Relaxed structures: Fd-3m YPt2(110) on C2/c Pd5B2(100)

2 cells of YPt2(110) on 3 of Pd5B2(100), with [1-10] along [001]; the film is strained by +1.5% and −2.5% in the plane and +0.9% along its normal. The learned potential PET-MAD placed the film on the substrate, for up to three pairs of terminations. DFT then relaxed up to 6 Å on each side of the interface, with the rest of the substrate held and the rest of the film rigid, and the same atoms of each slab alone.

The interface (24 B, 60 Pd, 40 Pt and 20 Y atoms), relaxed in r2SCAN+rVV10:
144
Lattice="0 5.4769 0 -14.8881 0 0 0 0 38.4" pbc="T T F"
Pd -14.527 2.635 6.791
Pd -9.565 2.635 6.791
Pd -4.602 2.635 6.791
Pd -10.291 5.372 6.789
Pd -5.329 5.372 6.789
Pd -0.366 5.372 6.789
Pd -11.996 1.833 7.921
Pd -7.033 1.833 7.921
Pd -2.071 1.833 7.921
Pd -12.818 4.571 7.921
Pd -7.856 4.571 7.921
Pd -2.893 4.571 7.921
B -13.949 0.979 8.064
B -8.987 0.979 8.064
B -4.024 0.979 8.064
B -10.864 3.718 8.065
B -5.901 3.718 8.065
B -0.939 3.718 8.065
Pd -14.567 2.498 9.444
Pd -9.604 2.498 9.444
Pd -4.641 2.498 9.444
Pd -10.243 5.237 9.442
Pd -5.28 5.237 9.442
Pd -0.318 5.237 9.442
Pd -12.733 0.609 10.358
Pd -7.77 0.609 10.358
Pd -2.808 0.609 10.358
Pd -12.079 3.349 10.357
Pd -7.116 3.349 10.357
Pd -2.153 3.349 10.357
B -13.418 2.194 11.585
B -8.455 2.194 11.585
B -3.493 2.194 11.585
B -11.398 4.932 11.591
B -6.435 4.932 11.591
B -1.472 4.932 11.591
Pd -10.384 1.353 11.84
Pd -5.422 1.353 11.84
Pd -0.459 1.353 11.84
Pd -14.429 4.092 11.84
Pd -9.466 4.092 11.84
Pd -4.504 4.092 11.84
Pd -12.754 0.573 13.06
Pd -7.791 0.573 13.06
Pd -2.829 0.573 13.06
Pd -12.059 3.311 13.06
Pd -7.097 3.311 13.06
Pd -2.134 3.311 13.06
Pd -9.485 2.516 14.294
Pd -4.497 2.55 14.325
Pd -10.394 5.288 14.324
Pd -5.406 5.254 14.296
Pd -14.434 2.522 14.364
B -13.409 4.432 14.449
Pd -0.459 5.261 14.365
B -11.428 1.701 14.52
B -6.429 1.664 14.502
B -1.484 1.694 14.457
B -8.462 4.403 14.499
B -3.462 4.44 14.515
Pd -7.86 0.544 15.73
Pd -2.866 0.614 15.696
Pd -7.035 3.282 15.731
Pd -12.029 3.354 15.694
Pd -12.824 0.55 15.763
Pd -2.076 3.29 15.767
Pd -5.359 1.282 16.699
Pd -9.539 4.021 16.699
Pd -10.291 1.346 16.883
Pd -0.389 1.344 16.949
Pd -14.511 4.08 16.945
Pd -4.609 4.086 16.892
B -13.661 0.29 17.834
B -1.235 3.031 17.845
B -8.903 0.127 17.934
B -6.003 2.865 17.931
Pd -12.682 2.277 17.994
Pd -2.212 5.019 18
Pd -7.992 2.081 18.125
Pd -6.916 4.819 18.124
Pd -3.197 2.088 18.165
Pd -11.704 4.827 18.163
B -4.233 0.092 18.366
B -10.662 2.826 18.364
Pt -5.663 1.392 19.452
Pt -9.245 4.131 19.456
Pt -13.334 0.617 19.861
Pt -1.582 3.354 19.869
Y -13.813 3.442 20.449
Y -1.095 0.706 20.484
Pt -11.102 2.447 20.476
Pt -3.809 5.185 20.478
Y -8.49 1.139 20.753
Y -6.423 3.877 20.751
Pt -3.767 2.493 21.094
Pt -11.15 5.233 21.09
Pt -5.646 0.978 22.159
Pt -9.275 3.72 22.161
Pt -12.882 1.341 22.346
Pt -2.041 4.079 22.351
Y -2.764 1.21 23.515
Y -12.164 3.949 23.505
Y -10.221 1.181 23.608
Pt -7.411 2.479 23.579
Pt -14.842 2.661 23.573
Y -4.702 3.919 23.609
Pt -7.51 5.218 23.582
Pt -0.08 5.4 23.574
Pt -13.044 1.114 24.939
Pt -5.6 1.114 24.939
Pt -9.321 3.851 24.939
Pt -1.877 3.851 24.939
Y -8.391 1.113 26.301
Y -0.947 1.113 26.301
Pt -11.182 2.482 26.301
Pt -3.738 2.482 26.301
Y -13.975 3.851 26.302
Y -6.531 3.851 26.302
Pt -11.183 5.219 26.301
Pt -3.739 5.219 26.301
Pt -13.037 1.114 27.676
Pt -5.593 1.114 27.676
Pt -9.325 3.854 27.672
Pt -1.881 3.854 27.672
Y -10.269 1.11 28.878
Y -2.825 1.11 28.878
Y -12.097 3.848 28.876
Y -4.653 3.848 28.876
Pt -7.47 2.469 28.974
Pt -0.026 2.469 28.974
Pt -7.451 5.208 28.976
Pt -0.007 5.208 28.976
Pt -13.345 1.116 30.689
Pt -5.901 1.116 30.689
Pt -9.038 3.851 30.674
Pt -1.594 3.851 30.674
Pt -11.19 2.486 31.287
Pt -3.746 2.486 31.287
Pt -11.187 5.224 31.286
Pt -3.742 5.224 31.286
Y -8.545 1.113 31.631
Y -1.101 1.113 31.631
Y -13.832 3.854 31.628
Y -6.388 3.854 31.628

The strained slab of Fd-3m YPt2(110) alone (40 Pt and 20 Y atoms), relaxed in r2SCAN+rVV10:
60
Lattice="0 5.4769 0 -14.8881 0 0 0 0 25.6" pbc="T T F"
Pt -13.389 1.067 6.837
Pt -5.945 1.067 6.836
Pt -8.983 3.806 6.836
Pt -1.539 3.805 6.836
Y -8.527 1.068 7.828
Y -1.084 1.067 7.826
Y -13.845 3.804 7.827
Y -6.401 3.805 7.827
Pt -11.182 2.439 8.039
Pt -3.738 2.438 8.038
Pt -11.19 5.177 8.038
Pt -3.746 5.177 8.039
Pt -12.98 1.075 9.42
Pt -5.537 1.076 9.42
Pt -9.391 3.815 9.42
Pt -1.948 3.813 9.42
Y -10.231 1.063 10.709
Y -2.786 1.065 10.708
Pt -7.486 2.413 10.697
Pt -0.031 2.428 10.697
Y -12.141 3.804 10.709
Y -4.697 3.802 10.709
Pt -7.441 5.151 10.698
Pt -0.008 5.166 10.698
Pt -13.047 1.075 12.073
Pt -5.603 1.075 12.073
Pt -9.324 3.812 12.074
Pt -1.88 3.812 12.074
Y -8.394 1.075 13.436
Y -0.95 1.075 13.436
Pt -11.185 2.444 13.436
Pt -3.741 2.444 13.436
Y -13.978 3.812 13.436
Y -6.534 3.812 13.436
Pt -11.186 5.181 13.435
Pt -3.742 5.181 13.435
Pt -13.04 1.075 14.811
Pt -5.596 1.075 14.811
Pt -9.328 3.815 14.807
Pt -1.884 3.815 14.807
Y -10.273 1.071 16.013
Y -2.829 1.071 16.013
Y -12.1 3.81 16.011
Y -4.656 3.81 16.011
Pt -7.474 2.43 16.109
Pt -0.03 2.43 16.109
Pt -7.454 5.169 16.111
Pt -0.01 5.169 16.111
Pt -13.348 1.077 17.824
Pt -5.904 1.077 17.824
Pt -9.041 3.812 17.809
Pt -1.597 3.812 17.809
Pt -11.193 2.447 18.422
Pt -3.749 2.447 18.422
Pt -11.19 5.185 18.421
Pt -3.746 5.185 18.421
Y -8.548 1.075 18.765
Y -1.104 1.075 18.765
Y -13.835 3.816 18.763
Y -6.391 3.816 18.763

The interface (24 B, 60 Pd, 40 Pt and 20 Y atoms), relaxed in r2SCAN+rVV10:
144
Lattice="0 5.4769 0 -14.8881 0 0 0 0 38.4" pbc="T T F"
Pd -11.864 1.745 6.581
Pd -6.902 1.745 6.581
Pd -1.939 1.745 6.581
Pd -12.953 4.484 6.58
Pd -7.99 4.484 6.58
Pd -3.028 4.484 6.58
B -13.686 0.889 7.042
B -8.723 0.889 7.042
B -3.76 0.889 7.042
B -11.133 3.627 7.039
B -6.17 3.627 7.039
B -1.208 3.627 7.039
Pd -14.476 2.589 7.865
Pd -9.514 2.589 7.865
Pd -4.551 2.589 7.865
Pd -10.341 5.327 7.867
Pd -5.378 5.327 7.867
Pd -0.416 5.327 7.867
Pd -12.816 0.629 9.025
Pd -7.854 0.629 9.025
Pd -2.891 0.629 9.025
Pd -12.002 3.368 9.025
Pd -7.039 3.368 9.025
Pd -2.077 3.368 9.025
B -13.416 2.201 10.31
B -8.454 2.201 10.31
B -3.491 2.201 10.31
B -11.402 4.939 10.308
B -6.439 4.939 10.308
B -1.476 4.939 10.308
Pd -10.396 1.368 10.419
Pd -5.433 1.368 10.419
Pd -0.471 1.368 10.419
Pd -14.42 4.106 10.419
Pd -9.458 4.106 10.419
Pd -4.495 4.106 10.419
Pd -12.754 0.573 11.691
Pd -7.791 0.573 11.691
Pd -2.829 0.573 11.691
Pd -12.059 3.311 11.691
Pd -7.097 3.311 11.691
Pd -2.134 3.311 11.691
Pd -4.509 2.557 12.82
Pd -0.444 5.3 12.82
Pd -14.449 2.536 12.86
Pd -9.459 2.532 12.949
Pd -10.373 5.268 12.94
Pd -5.402 5.262 12.862
B -11.378 1.692 13.118
B -6.407 1.676 13.179
B -1.466 1.693 13.179
B -13.437 4.416 13.195
B -8.455 4.441 13.16
B -3.497 4.43 13.189
Pd -12.8 0.614 14.333
Pd -2.758 0.516 14.402
Pd -7.821 0.553 14.407
Pd -11.987 3.286 14.369
Pd -7.042 3.322 14.364
Pd -2.182 3.265 14.396
Pd -5.223 1.376 15.178
Pd -14.594 4.139 15.191
Pd -0.375 1.424 15.415
Pd -10.288 1.385 15.514
Pd -9.528 4.145 15.514
Pd -4.559 4.137 15.452
B -5.98 2.926 16.406
B -13.95 0.219 16.499
B -11.011 3.036 16.538
B -8.768 0.306 16.575
Pd -11.953 4.977 16.579
B -3.941 0.213 16.738
Pd -7.957 2.285 16.696
Pd -12.899 2.08 16.787
B -0.959 2.951 16.753
Pd -2.909 2.141 16.888
Pd -6.9 4.808 16.863
Pd -1.977 4.884 16.897
Pd -5.467 1.383 17.774
Pd -14.329 4.081 17.806
Pd -0.431 1.335 18.223
Pd -4.36 4.094 18.265
Pd -11.472 3.496 18.63
Pd -8.293 0.729 18.705
Y -11.088 0.789 18.967
Y -8.74 3.524 19.43
Y -3.371 1.133 19.645
Y -1.447 3.878 19.725
Pt -13.522 2.498 20.024
Pt -6.165 5.215 20.003
Pt -6.049 2.515 20.067
Pt -13.605 5.258 20.075
Pt -0.719 1.225 20.994
Pt -4.084 3.977 21.043
Pt -11.61 3.938 21.238
Pt -7.967 1.172 21.297
Y -12.44 1.191 22.414
Y -5.166 1.155 22.536
Y -7.089 3.923 22.513
Pt -2.492 2.42 22.552
Pt -9.763 2.614 22.579
Y -14.421 3.897 22.555
Pt -2.241 5.156 22.555
Pt -9.816 5.336 22.608
Pt -0.474 1.213 23.819
Pt -4.238 3.953 23.844
Pt -11.65 3.935 23.923
Pt -7.975 1.214 23.952
Y -10.738 1.205 25.227
Y -3.294 1.205 25.227
Pt -13.53 2.574 25.228
Pt -6.086 2.574 25.228
Y -8.879 3.942 25.228
Y -1.435 3.942 25.228
Pt -13.53 5.311 25.227
Pt -6.087 5.311 25.227
Pt -7.946 1.204 26.59
Pt -0.502 1.204 26.59
Pt -11.669 3.944 26.589
Pt -4.225 3.944 26.589
Pt -9.807 2.575 27.945
Pt -2.363 2.575 27.945
Y -14.479 3.944 27.948
Y -7.035 3.944 27.948
Pt -9.809 5.315 27.942
Pt -2.364 5.315 27.942
Y -12.582 1.205 27.951
Y -5.138 1.205 27.951
Pt -7.908 1.202 29.233
Pt -0.464 1.202 29.233
Pt -11.709 3.944 29.23
Pt -4.265 3.944 29.23
Pt -13.529 2.575 30.596
Pt -6.085 2.575 30.596
Pt -13.531 5.312 30.599
Pt -6.087 5.312 30.599
Y -10.885 1.203 30.91
Y -3.441 1.203 30.91
Y -8.735 3.941 30.908
Y -1.291 3.941 30.908
Pt -8.282 1.207 31.832
Pt -0.838 1.207 31.832
Pt -11.341 3.941 31.829
Pt -3.897 3.941 31.829

The strained slab of Fd-3m YPt2(110) alone (40 Pt and 20 Y atoms), relaxed in r2SCAN+rVV10:
60
Lattice="0 5.4769 0 -14.8881 0 0 0 0 25.6" pbc="T T F"
Y -10.882 1.214 6.856
Y -3.441 1.231 6.854
Y -8.714 3.952 6.855
Y -1.268 3.969 6.854
Pt -13.517 2.587 7.165
Pt -6.075 2.591 7.174
Pt -13.524 5.327 7.176
Pt -6.079 5.327 7.164
Pt -8.221 1.208 7.806
Pt -0.778 1.24 7.808
Pt -11.374 3.947 7.802
Pt -3.931 3.978 7.805
Pt -2.494 2.426 9.474
Pt -9.686 2.729 9.474
Pt -2.219 5.165 9.473
Pt -9.915 5.468 9.475
Y -12.625 1.226 9.582
Y -5.185 1.199 9.581
Y -14.414 3.938 9.582
Y -6.975 3.964 9.582
Pt -7.939 1.203 10.785
Pt -0.497 1.242 10.785
Pt -11.661 3.941 10.786
Pt -4.214 3.982 10.785
Y -10.731 1.222 12.167
Y -3.287 1.222 12.167
Pt -13.522 2.591 12.167
Pt -6.078 2.591 12.167
Y -8.871 3.959 12.167
Y -1.427 3.959 12.167
Pt -13.523 5.327 12.166
Pt -6.079 5.327 12.166
Pt -7.939 1.22 13.529
Pt -0.495 1.22 13.529
Pt -11.662 3.96 13.529
Pt -4.218 3.96 13.529
Y -12.575 1.221 14.89
Y -5.131 1.221 14.89
Pt -9.8 2.592 14.884
Pt -2.356 2.592 14.884
Y -14.471 3.961 14.887
Y -7.027 3.961 14.887
Pt -9.801 5.331 14.882
Pt -2.357 5.331 14.882
Pt -7.901 1.218 16.172
Pt -0.457 1.218 16.172
Pt -11.701 3.961 16.169
Pt -4.257 3.961 16.169
Pt -13.522 2.591 17.535
Pt -6.078 2.591 17.535
Pt -13.523 5.328 17.538
Pt -6.079 5.328 17.538
Y -10.878 1.219 17.85
Y -3.434 1.219 17.85
Y -8.727 3.957 17.847
Y -1.283 3.957 17.847
Pt -8.274 1.224 18.771
Pt -0.83 1.224 18.771
Pt -11.333 3.958 18.768
Pt -3.889 3.958 18.768

The interface (24 B, 60 Pd, 40 Pt and 20 Y atoms), relaxed in r2SCAN+rVV10:
144
Lattice="0 5.4769 0 -14.8881 0 0 0 0 38.4" pbc="T T F"
Pd -12.801 0.616 6.726
Pd -7.839 0.616 6.726
Pd -2.876 0.616 6.726
Pd -12.035 3.353 6.727
Pd -7.073 3.353 6.727
Pd -2.11 3.353 6.727
B -11.458 4.983 7.949
B -6.495 4.983 7.949
B -1.532 4.983 7.949
Pd -10.354 1.389 7.989
Pd -5.391 1.389 7.989
Pd -0.428 1.389 7.989
B -13.374 2.244 7.954
B -8.412 2.244 7.954
B -3.449 2.244 7.954
Pd -14.478 4.127 7.992
Pd -9.516 4.127 7.992
Pd -4.553 4.127 7.992
Pd -12.744 0.597 9.373
Pd -7.781 0.597 9.373
Pd -2.818 0.597 9.373
Pd -12.079 3.335 9.375
Pd -7.116 3.335 9.375
Pd -2.153 3.335 9.375
Pd -14.457 2.566 10.509
Pd -9.494 2.566 10.509
Pd -4.532 2.566 10.509
Pd -10.361 5.304 10.508
Pd -5.398 5.304 10.508
Pd -0.435 5.304 10.508
B -11.391 1.701 10.847
B -6.428 1.701 10.847
B -1.465 1.701 10.847
B -13.427 4.441 10.848
B -8.464 4.441 10.848
B -3.502 4.441 10.848
Pd -12.761 0.561 12.043
Pd -7.799 0.561 12.043
Pd -2.836 0.561 12.043
Pd -12.052 3.299 12.043
Pd -7.089 3.299 12.043
Pd -2.127 3.299 12.043
Pd -10.28 1.381 12.995
Pd -5.317 1.381 12.995
Pd -0.355 1.381 12.995
Pd -14.533 4.12 12.995
Pd -9.571 4.12 12.995
Pd -4.608 4.12 12.995
B -3.848 0.223 14.162
B -13.88 0.257 14.208
B -10.932 2.995 14.21
B -6.077 2.962 14.162
B -9.021 0.218 14.332
B -0.904 2.957 14.332
Pd -2.88 2.125 14.442
Pd -7.046 4.864 14.443
Pd -12.814 2.165 14.468
Pd -8.029 2.153 14.488
Pd -11.998 4.904 14.468
Pd -1.896 4.891 14.488
Pd -5.312 1.335 15.581
Pd -4.612 4.073 15.581
Pd -10.408 1.367 15.786
Pd -0.121 1.403 15.782
Pd -14.404 4.105 15.788
Pd -9.802 4.141 15.784
Pd -7.817 0.544 16.795
Pd -3.007 0.469 16.829
B -8.868 2.53 16.836
Pd -6.915 3.208 16.828
Pd -2.108 3.281 16.793
B -1.054 5.269 16.834
B -3.954 2.385 16.896
B -5.971 5.124 16.894
B -14.015 2.52 17.516
B -10.796 5.257 17.517
Pd -12.801 0.619 17.644
Pd -12.01 3.358 17.644
Pd -5.222 1.114 18.236
Pd -4.701 3.853 18.236
Pd -0.941 1.357 18.337
Pd -8.978 4.096 18.338
Pd -9.759 1.494 18.411
Pd -0.172 4.229 18.412
Pt -13.794 2.314 19.716
Pt -6.773 2.657 19.665
Pt -11.013 5.05 19.718
Pt -3.146 5.394 19.663
Y -3.842 2.533 20.666
Y -6.074 5.271 20.672
Y -11.321 2.37 20.821
Y -13.489 5.109 20.812
Pt -8.694 1.114 20.927
Pt -1.225 3.853 20.93
Pt -1.152 1.132 21.035
Pt -8.767 3.869 21.036
Pt -6.871 2.501 22.322
Pt -3.049 5.241 22.321
Pt -14.26 2.543 22.356
Pt -10.546 5.281 22.357
Pt -4.995 1.09 23.626
Y -2.222 2.477 23.612
Pt -4.924 3.828 23.626
Y -7.698 5.215 23.612
Pt -12.468 1.073 23.692
Y -9.609 2.471 23.661
Pt -12.338 3.812 23.693
Y -0.308 5.209 23.659
Pt -14.264 2.518 25.011
Pt -6.819 2.518 25.011
Pt -10.542 5.258 25.011
Pt -3.098 5.258 25.011
Pt -8.681 1.149 26.374
Pt -1.237 1.149 26.374
Y -11.474 2.518 26.374
Y -4.03 2.518 26.374
Pt -8.681 3.886 26.373
Pt -1.237 3.886 26.373
Y -13.333 5.257 26.373
Y -5.889 5.257 26.373
Pt -14.268 2.521 27.744
Pt -6.823 2.521 27.744
Pt -10.535 5.258 27.748
Pt -3.091 5.258 27.748
Y -9.596 2.515 28.948
Y -2.152 2.515 28.948
Pt -12.413 1.136 29.047
Pt -4.969 1.136 29.047
Pt -12.394 3.875 29.048
Pt -4.949 3.875 29.048
Y -7.768 5.254 28.95
Y -0.324 5.254 28.95
Pt -13.98 2.518 30.746
Pt -6.536 2.518 30.746
Pt -10.844 5.259 30.762
Pt -3.4 5.259 30.762
Pt -8.688 1.153 31.359
Pt -1.244 1.153 31.359
Pt -8.685 3.891 31.358
Pt -1.241 3.891 31.358
Y -11.331 2.521 31.7
Y -3.887 2.521 31.7
Y -13.488 5.257 31.703
Y -6.044 5.257 31.703
